Relaxed crystal structures

Mo5C2 (C2/c), relaxed in r2SCAN:
{"group": "C2/c", "cell": {"a": 13.029, "b": 5.188, "c": 5.544, "beta": 104.67}, "sites": [["Mo", "4e", 0, 0.0795, 0.25], ["Mo", "8f", 0.097, 0.4077, 0.9325], ["Mo", "8f", 0.1978, 0.0915, 0.6526], ["C", "8f", 0.149, 0.2528, 0.2929]]}

Mo (P63/mmc), relaxed in r2SCAN:
{"group": "P6_3/mmc", "cell": {"a": 2.736, "c": 4.926}, "sites": [["Mo", "2c", "1/3", "2/3", 0.25]]}

TaMo3B2C2 (Amm2), relaxed in r2SCAN:
{"group": "Amm2", "cell": {"a": 3.093, "b": 3.117, "c": 17.464}, "sites": [["Ta", "2a", 0, 0, 0], ["Mo", "2a", 0, 0, 0.244], ["Mo", "2b", 0.5, 0, 0.3847], ["Mo", "2b", 0.5, 0, 0.6336], ["B", "2a", 0, 0, 0.8452], ["B", "2b", 0.5, 0, 0.7871], ["C", "2a", 0, 0, 0.1256], ["C", "2b", 0.5, 0, 0.5084]]}

TiMo2AlC2 (P63/mmc), relaxed in r2SCAN:
{"group": "P6_3/mmc", "cell": {"a": 2.988, "c": 18.74}, "sites": [["Ti", "2a", 0, 0, 0], ["Mo", "4f", "1/3", "2/3", 0.1336], ["Al", "2b", 0, 0, 0.25], ["C", "4f", "1/3", "2/3", 0.5684]]}

Tb2Mo2C3 (C2/m), relaxed in r2SCAN:
{"group": "C2/m", "cell": {"a": 11.806, "b": 3.352, "c": 5.739, "beta": 113.04}, "sites": [["Tb", "4i", 0.3906, 0, 0.178], ["Mo", "4i", 0.1579, 0, 0.3247], ["C", "2a", 0, 0, 0], ["C", "4i", 0.2493, 0, 0.7311]]}

Th2Mo2C3 (C2/m), relaxed in r2SCAN:
{"group": "C2/m", "cell": {"a": 12.246, "b": 3.429, "c": 5.863, "beta": 114.83}, "sites": [["Th", "4i", 0.3957, 0, 0.1878], ["Mo", "4i", 0.1593, 0, 0.3304], ["C", "2a", 0, 0, 0], ["C", "4i", 0.2545, 0, 0.7354]]}

TiMo2AlC2 (P63/mmc), relaxed in PBEsol:
{"group": "P6_3/mmc", "cell": {"a": 2.973, "c": 18.624}, "sites": [["Ti", "2a", 0, 0, 0], ["Mo", "4f", "1/3", "2/3", 0.1333], ["Al", "2b", 0, 0, 0.25], ["C", "4f", "1/3", "2/3", 0.5683]]}
